Relaxed structures from a DFT study of (2,4-dimethylpentadienyl)(ethylcyclopentadienyl)ruthenium adsorbed on β-Si3N4(0001) with 6.0 NH2 and 6.0 NH per nm²

They can include metastable forms and reference structures, such as a clean host or a free molecule. Learned potentials proposed many of the starting structures, and made any amorphous part.

A slab (C14H65N69RuSi45), relaxed in r2SCAN+rVV10 with the first 60 atoms held:
194
Lattice="13.1581 0 0 -6.5791 11.3953 0 0 0 33" pbc="T T F"
H 10.907 0.976 5
H 6.859 1.361 5
H 1.971 1.461 5
H 4.328 4.775 5
H 0.28 5.159 5
H 8.55 5.26 5
H -2.251 8.573 5
H 6.859 8.957 5
H 1.971 9.058 5
H 4.546 1.866 5.36
H -0.657 2.727 5.36
H 9.268 3.005 5.359
H -2.033 5.664 5.36
H 5.922 6.525 5.36
H 2.689 6.803 5.359
H 4.546 9.463 5.36
H -0.657 10.323 5.36
H -3.89 10.602 5.359
N 8.772 0 6.197
Si 10.487 0.212 6.197
Si 7.731 1.379 6.197
Si 1.52 2.207 6.197
N -0.203 2.392 6.197
N 4.609 2.426 6.197
N 8.752 2.779 6.197
N 2.193 3.798 6.197
Si 3.908 4.011 6.197
Si 1.152 5.177 6.197
Si 8.099 6.006 6.197
N -1.97 6.225 6.197
N 6.376 6.191 6.197
N 2.173 6.577 6.197
N -4.386 7.597 6.197
Si -2.672 7.809 6.197
Si 7.731 8.975 6.197
Si 1.52 9.804 6.197
N -0.203 9.989 6.197
N 4.609 10.023 6.197
N -4.406 10.375 6.197
N 4.386 0 7.649
N 10.985 1.02 7.649
N 1.97 1.372 7.649
N 6.782 1.406 7.649
Si 5.059 1.591 7.649
Si -1.152 2.42 7.649
Si 9.251 3.586 7.649
N -2.193 3.799 7.649
N 4.406 4.818 7.649
N 0.203 5.205 7.649
N 8.549 5.171 7.649
Si -1.52 5.389 7.649
Si 5.427 6.218 7.649
Si 2.672 7.384 7.649
N 4.386 7.597 7.649
N -2.173 8.617 7.649
N 1.97 8.969 7.649
N 6.782 9.003 7.649
Si 5.059 9.188 7.649
Si -1.152 10.017 7.649
Si -3.908 11.183 7.649
N 8.772 0 9.132
Si 10.493 0.2 9.101
Si 7.737 1.39 9.102
Si 1.506 2.208 9.103
N -0.219 2.392 9.094
N 4.617 2.413 9.095
N 8.76 2.792 9.095
N 2.193 3.798 9.131
Si 3.914 3.999 9.102
Si 1.16 5.189 9.101
Si 8.086 6.007 9.102
N -1.962 6.211 9.096
N 6.361 6.191 9.094
N 2.181 6.591 9.095
N -4.386 7.598 9.133
Si -2.665 7.798 9.103
Si 7.738 8.988 9.102
Si 1.505 9.805 9.102
N -0.219 9.989 9.095
N 4.618 10.01 9.095
N -4.398 10.389 9.095
N 4.386 0.001 10.648
N 10.991 1.002 10.555
N 1.95 1.376 10.557
N 6.793 1.42 10.556
Si 5.074 1.588 10.558
Si -1.162 2.408 10.556
Si 9.247 3.601 10.557
N 4.413 4.802 10.554
N 0.217 5.219 10.557
N 8.534 5.175 10.556
Si -1.503 5.386 10.557
Si 5.417 6.208 10.555
Si 2.668 7.401 10.556
N 4.387 7.598 10.648
N -2.166 8.598 10.558
N 1.95 8.973 10.557
N 6.796 9.018 10.558
Si 5.075 9.185 10.557
Si -1.164 10.006 10.557
Si -3.912 11.2 10.556
N -2.192 3.798 10.651
N -0.154 2.429 11.937
N 4.562 2.453 11.94
N 8.752 2.724 11.939
N 6.427 6.224 11.934
N -2.011 6.25 11.943
N 2.176 6.527 11.941
N -0.161 10.015 11.941
N 4.558 10.048 11.939
N -4.397 10.316 11.935
Si 10.469 0.226 12.015
Si 7.72 1.364 12.02
Si 1.544 2.21 12.024
Si 3.901 4.029 12.019
Si 1.15 5.163 12.015
Si 8.12 6.007 12.019
Si -2.677 7.823 12.022
Si 7.727 8.958 12.019
Si 1.533 9.805 12.02
N 8.766 -0.001 12.181
N 2.197 3.802 12.181
N -4.382 7.596 12.188
H 4.13 1.823 12.617
H 9.51 2.676 12.62
H -0.49 3.129 12.597
H -2.428 5.618 12.625
H 2.939 6.472 12.616
H 6.087 6.901 12.616
H 4.131 9.415 12.615
H -3.639 10.27 12.615
H -0.499 10.695 12.621
N 10.915 1.137 13.411
N 6.719 1.294 13.428
N 2.11 1.374 13.418
N 4.35 4.944 13.412
N 0.156 5.092 13.435
N 8.681 5.173 13.428
N -2.24 8.723 13.434
N 6.724 8.895 13.426
N 2.098 8.976 13.428
H 1.831 0.408 13.519
H 11.896 1.351 13.512
H 5.332 5.154 13.525
H 6.04 9.63 13.543
H 6.048 2.038 13.557
H 8.364 4.223 13.562
H -0.494 5.853 13.58
H 1.795 8.021 13.559
H -1.262 8.934 13.57
H 10.514 0.827 14.284
H 7.215 1.089 14.285
H 2.029 1.865 14.302
H 3.942 4.621 14.277
H 0.689 4.896 14.273
H 8.615 5.709 14.283
H -2.675 8.399 14.286
H 7.212 8.692 14.287
H 2.03 9.51 14.283
H -0.25 2.822 14.814
H -2.106 4.759 15.393
H 13.021 0.229 15.525
H 3.646 3.031 15.705
C -0.304 2.432 15.819
H 3.748 1.211 15.855
H 2.522 4.444 15.883
C -0.27 1.064 16.199
H -3.819 11.144 16.229
C 2.89 3.513 16.313
C -2.025 5.1 16.428
H -2.157 6.185 16.44
C 3.036 0.757 16.53
H 0.124 5.206 16.457
C -0.457 3.229 17.005
H 10.315 4.649 16.993
C -0.67 4.709 17.024
Ru 1.446 2.119 17.108
C -0.399 0.991 17.617
C 2.961 3.514 17.741
C 3.078 0.978 17.939
H 2.052 5.446 17.958
C -0.515 2.325 18.113
H -0.588 5.073 18.053
H 12.75 0.086 18.207
H -4.243 10.426 18.443
C 3.131 2.301 18.475
C 2.709 4.778 18.517
H 3.65 5.313 18.679
C -3.662 11.228 18.901
H -0.651 2.609 19.146
H -2.682 10.813 19.157
H 2.258 4.579 19.491
H 3.062 2.384 19.557
H 2.424 0.136 19.826

A slab (C14H65N69RuSi45), relaxed in r2SCAN+rVV10 with the first 60 atoms held:
194
Lattice="13.1581 0 0 -6.5791 11.3953 0 0 0 33" pbc="T T F"
H 10.907 0.976 5
H 6.859 1.361 5
H 1.971 1.461 5
H 4.328 4.775 5
H 0.28 5.159 5
H 8.55 5.26 5
H -2.251 8.573 5
H 6.859 8.957 5
H 1.971 9.058 5
H 4.546 1.866 5.36
H -0.657 2.727 5.36
H 9.268 3.005 5.359
H -2.033 5.664 5.36
H 5.922 6.525 5.36
H 2.689 6.803 5.359
H 4.546 9.463 5.36
H -0.657 10.323 5.36
H -3.89 10.602 5.359
N 8.772 0 6.197
Si 10.487 0.212 6.197
Si 7.731 1.379 6.197
Si 1.52 2.207 6.197
N -0.203 2.392 6.197
N 4.609 2.426 6.197
N 8.752 2.779 6.197
N 2.193 3.798 6.197
Si 3.908 4.011 6.197
Si 1.152 5.177 6.197
Si 8.099 6.006 6.197
N -1.97 6.225 6.197
N 6.376 6.191 6.197
N 2.173 6.577 6.197
N -4.386 7.597 6.197
Si -2.672 7.809 6.197
Si 7.731 8.975 6.197
Si 1.52 9.804 6.197
N -0.203 9.989 6.197
N 4.609 10.023 6.197
N -4.406 10.375 6.197
N 4.386 0 7.649
N 10.985 1.02 7.649
N 1.97 1.372 7.649
N 6.782 1.406 7.649
Si 5.059 1.591 7.649
Si -1.152 2.42 7.649
Si 9.251 3.586 7.649
N -2.193 3.799 7.649
N 4.406 4.818 7.649
N 0.203 5.205 7.649
N 8.549 5.171 7.649
Si -1.52 5.389 7.649
Si 5.427 6.218 7.649
Si 2.672 7.384 7.649
N 4.386 7.597 7.649
N -2.173 8.617 7.649
N 1.97 8.969 7.649
N 6.782 9.003 7.649
Si 5.059 9.188 7.649
Si -1.152 10.017 7.649
Si -3.908 11.183 7.649
N 8.772 0.001 9.132
Si 10.494 0.201 9.103
Si 7.738 1.391 9.101
Si 1.505 2.208 9.102
N -0.22 2.393 9.095
N 4.618 2.413 9.096
N 8.761 2.792 9.095
N 2.193 3.798 9.131
Si 3.913 3.998 9.102
Si 1.159 5.188 9.102
Si 8.085 6.006 9.103
N -1.962 6.212 9.095
N 6.36 6.189 9.096
N 2.181 6.59 9.094
N -4.386 7.596 9.132
Si -2.665 7.798 9.102
Si 7.738 8.987 9.102
Si 1.506 9.805 9.102
N -0.219 9.989 9.095
N 4.617 10.01 9.095
N -4.399 10.389 9.094
N 10.992 1.002 10.557
N 1.951 1.378 10.555
N 6.796 1.421 10.557
Si 5.076 1.59 10.559
Si -1.162 2.409 10.557
Si 9.247 3.601 10.557
N -2.192 3.799 10.649
N 4.41 4.801 10.557
N 0.215 5.219 10.555
N 8.53 5.173 10.558
Si -1.504 5.386 10.556
Si 5.415 6.206 10.557
Si 2.666 7.399 10.555
N 4.385 7.595 10.649
N -2.169 8.601 10.557
N 1.953 8.973 10.555
N 6.794 9.012 10.556
Si 5.074 9.182 10.556
Si -1.163 10.007 10.557
Si -3.913 11.201 10.556
N 4.386 0.003 10.653
N -0.157 2.42 11.94
N 4.562 2.456 11.943
N 8.758 2.721 11.939
N 6.42 6.215 11.941
N -2.022 6.253 11.936
N 2.17 6.524 11.937
N -0.156 10.016 11.939
N 4.567 10.046 11.94
N -4.403 10.312 11.93
Si 10.482 0.224 12.021
Si 7.731 1.357 12.016
Si 1.538 2.207 12.023
Si 3.893 4.029 12.02
Si 1.14 5.162 12.021
Si 8.115 6.004 12.021
Si -2.686 7.826 12.017
Si 7.721 8.956 12.018
Si 1.54 9.803 12.019
N 2.19 3.8 12.187
N 8.769 7.594 12.187
N 2.199 11.391 12.182
H 4.11 1.819 12.601
H 9.516 2.676 12.62
H -0.497 3.1 12.62
H -2.438 5.619 12.617
H 2.925 6.485 12.62
H 6.08 6.892 12.623
H 4.153 9.414 12.623
H -3.65 10.272 12.616
H -0.487 10.702 12.617
N 10.924 1.124 13.43
N 6.719 1.282 13.412
N 2.112 1.36 13.404
N 4.325 4.933 13.428
N 0.13 5.098 13.418
N 8.676 5.171 13.429
N -2.243 8.729 13.43
N 6.725 8.893 13.431
N 2.097 8.971 13.429
H 1.801 0.408 13.533
H 6.035 2.016 13.515
H -0.541 5.841 13.548
H -1.258 8.927 13.548
H 11.906 1.329 13.556
H 8.368 4.218 13.56
H 5.297 5.146 13.595
H 1.775 8.023 13.564
H 6.066 9.646 13.569
H 10.501 0.795 14.287
H 7.187 1.085 14.286
H 2.146 1.854 14.288
H 3.831 4.684 14.272
H 0.589 4.848 14.282
H 8.61 5.704 14.284
H -2.648 8.369 14.283
H 7.231 8.686 14.282
H 2.028 9.511 14.281
H 4.081 0.155 14.994
H 4.688 2.76 15.069
H 0.708 2.974 15.638
H 2.051 4.187 15.722
C 4.306 0.722 15.885
H 0.343 1.191 15.879
C 4.644 2.1 15.924
C 1.548 3.351 16.208
H -5.473 11.007 16.324
C 0.989 0.666 16.57
Ru 2.774 1.784 17.063
C 4.32 0.242 17.234
C 4.876 2.474 17.281
H -2.456 10.621 17.546
C 1.51 3.437 17.633
H 5.159 3.46 17.62
H 2.728 5.198 17.74
C 1 0.965 17.966
C 4.681 1.32 18.106
C 1.964 4.69 18.331
C 1.157 2.307 18.432
H 1.124 5.383 18.439
H -5.128 10.356 18.583
C -5.583 11.259 18.992
H 2.369 4.49 19.324
H 6.546 11.008 19.271
H 1.242 2.434 19.508
C 4.937 1.2 19.576
H 5.994 0.943 19.722
H 1.533 0.147 19.9
H 4.364 0.351 19.962
H 5.189 3.311 20.028
H 3.554 2.702 20.284
C 4.612 2.453 20.378
H 4.841 2.31 21.435

A slab (C14H65N69RuSi45), relaxed in r2SCAN+rVV10 with the first 60 atoms held:
194
Lattice="13.1581 0 0 -6.5791 11.3953 0 0 0 33" pbc="T T F"
H 10.907 0.976 5
H 6.859 1.361 5
H 1.971 1.461 5
H 4.328 4.775 5
H 0.28 5.159 5
H 8.55 5.26 5
H -2.251 8.573 5
H 6.859 8.957 5
H 1.971 9.058 5
H 4.546 1.866 5.36
H -0.657 2.727 5.36
H 9.268 3.005 5.359
H -2.033 5.664 5.36
H 5.922 6.525 5.36
H 2.689 6.803 5.359
H 4.546 9.463 5.36
H -0.657 10.323 5.36
H -3.89 10.602 5.359
N 8.772 0 6.197
Si 10.487 0.212 6.197
Si 7.731 1.379 6.197
Si 1.52 2.207 6.197
N -0.203 2.392 6.197
N 4.609 2.426 6.197
N 8.752 2.779 6.197
N 2.193 3.798 6.197
Si 3.908 4.011 6.197
Si 1.152 5.177 6.197
Si 8.099 6.006 6.197
N -1.97 6.225 6.197
N 6.376 6.191 6.197
N 2.173 6.577 6.197
N -4.386 7.597 6.197
Si -2.672 7.809 6.197
Si 7.731 8.975 6.197
Si 1.52 9.804 6.197
N -0.203 9.989 6.197
N 4.609 10.023 6.197
N -4.406 10.375 6.197
N 4.386 0 7.649
N 10.985 1.02 7.649
N 1.97 1.372 7.649
N 6.782 1.406 7.649
Si 5.059 1.591 7.649
Si -1.152 2.42 7.649
Si 9.251 3.586 7.649
N -2.193 3.799 7.649
N 4.406 4.818 7.649
N 0.203 5.205 7.649
N 8.549 5.171 7.649
Si -1.52 5.389 7.649
Si 5.427 6.218 7.649
Si 2.672 7.384 7.649
N 4.386 7.597 7.649
N -2.173 8.617 7.649
N 1.97 8.969 7.649
N 6.782 9.003 7.649
Si 5.059 9.188 7.649
Si -1.152 10.017 7.649
Si -3.908 11.183 7.649
N 8.772 0 9.131
Si 10.494 0.2 9.103
Si 7.738 1.391 9.102
Si 1.505 2.208 9.101
N -0.22 2.393 9.094
N 4.619 2.413 9.095
N 8.761 2.792 9.095
N 2.193 3.799 9.13
Si 3.913 3.998 9.102
Si 1.159 5.189 9.102
Si 8.085 6.005 9.103
N -1.962 6.212 9.095
N 6.36 6.189 9.096
N 2.181 6.59 9.095
N -4.386 7.596 9.132
Si -2.665 7.797 9.102
Si 7.738 8.986 9.102
Si 1.506 9.805 9.102
N -0.219 9.989 9.095
N 4.617 10.009 9.095
N -4.398 10.388 9.094
N 10.992 1.002 10.557
N 1.951 1.376 10.552
N 6.797 1.42 10.557
Si 5.077 1.589 10.558
Si -1.162 2.409 10.557
Si 9.248 3.601 10.557
N -2.192 3.799 10.649
N 4.41 4.8 10.557
N 0.216 5.219 10.556
N 8.53 5.173 10.558
Si -1.503 5.386 10.557
Si 5.415 6.205 10.557
Si 2.666 7.399 10.556
N -2.168 8.601 10.557
N 1.953 8.973 10.556
N 6.794 9.011 10.555
Si 5.075 9.181 10.556
Si -1.163 10.007 10.557
Si -3.913 11.2 10.554
N 4.386 0.002 10.652
N 4.385 7.595 10.65
N -0.156 2.421 11.938
N 4.563 2.454 11.942
N 8.758 2.722 11.939
N 6.42 6.212 11.941
N -2.017 6.253 11.94
N 2.169 6.526 11.939
N -0.156 10.016 11.94
N 4.567 10.047 11.939
N -4.402 10.311 11.929
Si 10.482 0.224 12.02
Si 7.73 1.358 12.017
Si 1.539 2.208 12.018
Si 3.894 4.027 12.02
Si 1.142 5.161 12.021
Si 8.115 6.003 12.021
Si -2.684 7.824 12.018
Si 7.722 8.955 12.018
Si 1.539 9.803 12.019
N 2.192 3.8 12.181
N 8.77 7.592 12.187
N 2.199 11.391 12.182
H 4.109 1.817 12.6
H 9.515 2.678 12.621
H -0.494 3.101 12.618
H -2.432 5.618 12.621
H 2.924 6.487 12.622
H 6.077 6.886 12.625
H 4.156 9.415 12.625
H -3.649 10.27 12.614
H -0.488 10.703 12.617
N 10.926 1.125 13.429
N 6.721 1.284 13.415
N 2.117 1.36 13.394
N 4.324 4.926 13.433
N 0.141 5.088 13.426
N 8.676 5.17 13.429
N -2.243 8.729 13.431
N 6.726 8.89 13.431
N 2.097 8.973 13.43
H 1.806 0.407 13.513
H 11.908 1.331 13.548
H 6.039 2.02 13.523
H -1.258 8.925 13.549
H 8.367 4.218 13.562
H 5.296 5.13 13.607
H -0.525 5.831 13.575
H 1.777 8.024 13.567
H 6.071 9.646 13.577
H 10.511 0.79 14.288
H 7.19 1.081 14.287
H 2.118 1.846 14.284
H 3.826 4.671 14.274
H 0.608 4.82 14.28
H 8.612 5.705 14.284
H -2.645 8.362 14.284
H 7.228 8.668 14.28
H 2.031 9.513 14.282
H 4.526 2.555 15.047
H -2.526 11.321 14.95
H 0.234 1.053 15.687
H 0.563 2.858 15.748
C 4.236 0.497 15.849
C 4.491 1.892 15.899
H -5.569 10.827 15.881
H 1.88 4.064 16.063
C 0.87 0.427 16.298
C 1.384 3.151 16.391
Ru 2.625 1.486 17.014
C 4.245 0.003 17.191
C 4.666 2.266 17.269
H -2.486 10.37 17.488
H 4.892 3.259 17.632
C 0.851 0.493 17.723
C 1.318 2.996 17.811
H -5.25 9.817 18.005
C 4.511 1.096 18.08
H 2.496 4.738 18.234
C 0.975 1.742 18.405
C -5.727 10.632 18.551
C 1.749 4.112 18.723
H 6.403 10.321 18.764
H 0.894 4.754 18.961
H 6.841 1.512 19.512
H 1.051 1.691 19.489
H -5.209 10.766 19.502
H -0.058 11.176 19.453
C 4.73 1.005 19.556
H 2.165 3.74 19.661
C 6.195 0.722 19.898
H 4.096 0.216 19.969
H 4.415 1.94 20.027
H 6.343 0.659 20.978

The free adsorbate (C14H20Ru), relaxed in r2SCAN+rVV10:
35
C14H20Ru
Ru 0.309 -0.582 -0.315
C -1.384 -0.185 -1.673
C -1.588 0.537 -0.449
C -1.812 2.009 -0.326
C -3.271 2.39 -0.588
C -1.691 -0.435 0.598
C -1.547 -1.735 0.026
C -1.358 -1.573 -1.38
H -1.258 0.257 -2.65
H -1.518 2.339 0.674
H -1.164 2.536 -1.034
H -3.934 1.894 0.123
H -3.576 2.087 -1.591
H -3.419 3.468 -0.499
H -1.88 -0.214 1.639
H -1.585 -2.675 0.556
H -1.197 -2.365 -2.095
C 1.822 0.748 -1.105
C 1.811 0.829 0.321
C 1.541 2.137 1.013
C 1.914 -0.342 1.132
C 1.87 -1.692 0.67
C 1.636 -2.776 1.688
C 1.903 -1.993 -0.724
H 1.493 1.652 -1.613
H 2.6 0.221 -1.64
H 0.943 2.79 0.377
H 2.484 2.656 1.212
H 1.02 2.003 1.963
H 1.786 -0.196 2.202
H 1.09 -2.412 2.56
H 2.593 -3.182 2.032
H 1.075 -3.6 1.246
H 2.663 -1.583 -1.374
H 1.629 -3.014 -0.978
